Relaxed structures from a DFT study of a free-standing (001) film of 6 cation layers cut from tetragonal (P42/nmc) ZrO2; indexed on a 3.6 × 3.6 × 5.2 Å cell, with 1 NH3 taken up on each face per 26 Å² cell

They can include metastable forms, forms that only their symmetry keeps from distorting, and reference structures, such as a clean host or a free molecule. Many lattices were held, and may come from another functional. Learned potentials proposed many of the starting structures, and made any amorphous part.

A film (6 H, 2 N, 24 O and 12 Zr atoms), relaxed in r2SCAN+rVV10:
44
Lattice="5.0837 0 0 0 5.0837 0 0 0 31.7" pbc="T T F"
H 3.692 1.547 7.012
H 4.714 0.347 7.427
N 4.037 1.004 7.795
H 2.184 2.383 8.208
O 3.401 3.493 8.229
O 1.492 1.697 8.407
Zr 2.605 5.038 9.165
Zr 4.821 2.495 9.319
O 0.773 4.32 9.702
O 3.55 1.24 10.484
O 3.593 3.784 10.77
O 0.886 1.742 11.118
Zr 4.966 5.047 11.708
Zr 2.562 2.459 12.048
O 1.55 4.285 12.547
O 3.95 1.185 13.087
O 3.924 3.731 13.351
O 1.552 1.73 13.801
Zr 2.572 4.997 14.363
Zr 4.94 2.455 14.68
O 0.878 4.269 15.226
O 3.574 1.188 15.715
O 3.575 3.729 15.969
O 0.877 1.727 16.455
Zr 4.949 4.995 17.002
Zr 2.565 2.458 17.321
O 1.556 4.27 17.884
O 3.925 1.192 18.329
O 3.957 3.729 18.598
O 1.54 1.725 19.129
Zr 2.587 5.014 19.639
Zr 4.949 2.479 19.972
O 0.936 4.232 20.585
O 3.581 1.252 20.916
O 3.599 3.801 21.194
O 0.765 1.746 21.981
Zr 4.941 4.992 22.367
Zr 2.54 2.637 22.499
O 1.504 4.225 23.226
H 2.605 0.261 23.526
O 3.324 0.965 23.501
N 4.048 3.547 23.886
H 4.739 2.897 24.242
H 3.651 4.021 24.688

A film (6 H, 2 N, 24 O and 12 Zr atoms), relaxed in r2SCAN+rVV10:
44
Lattice="5.0837 0 0 0 5.0837 0 0 0 31.8" pbc="T T F"
H 4.735 1.237 6.977
H 3.57 2.289 7.406
N 4.225 1.608 7.77
H 0.516 4.848 8.148
O 1.645 0.964 8.318
O 4.898 4.155 8.274
Zr 3.229 0.175 9.187
Zr 0.625 2.438 9.28
O 2.393 3.469 9.667
O 4.435 1.246 10.459
O 4.777 3.737 10.883
O 1.866 1.248 10.954
Zr 3.221 2.68 11.685
Zr 0.447 0.179 12.062
O 1.995 3.991 12.567
O 4.011 1.302 13.057
O 4.408 3.84 13.459
O 1.367 1.116 13.775
Zr 2.873 4.896 14.378
Zr 0.058 2.351 14.74
O 1.59 3.629 15.289
O 3.615 1.264 15.711
O 4.006 3.82 16.088
O 0.947 1.456 16.51
Zr 2.479 2.733 17.059
Zr 4.748 0.188 17.422
O 1.17 3.969 18.024
O 3.212 1.245 18.341
O 3.609 3.782 18.742
O 0.542 1.093 19.233
Zr 2.09 4.905 19.738
Zr 4.399 2.405 20.115
O 0.671 3.835 20.846
O 2.845 1.347 20.917
O 3.186 3.837 21.34
O 0.145 1.615 22.133
Zr 1.912 2.645 22.52
Zr 4.392 4.908 22.612
O 2.723 0.928 23.525
O 0.892 4.12 23.481
H 2.021 0.236 23.652
N 3.397 3.475 24.029
H 4.052 2.795 24.392
H 2.888 3.846 24.823
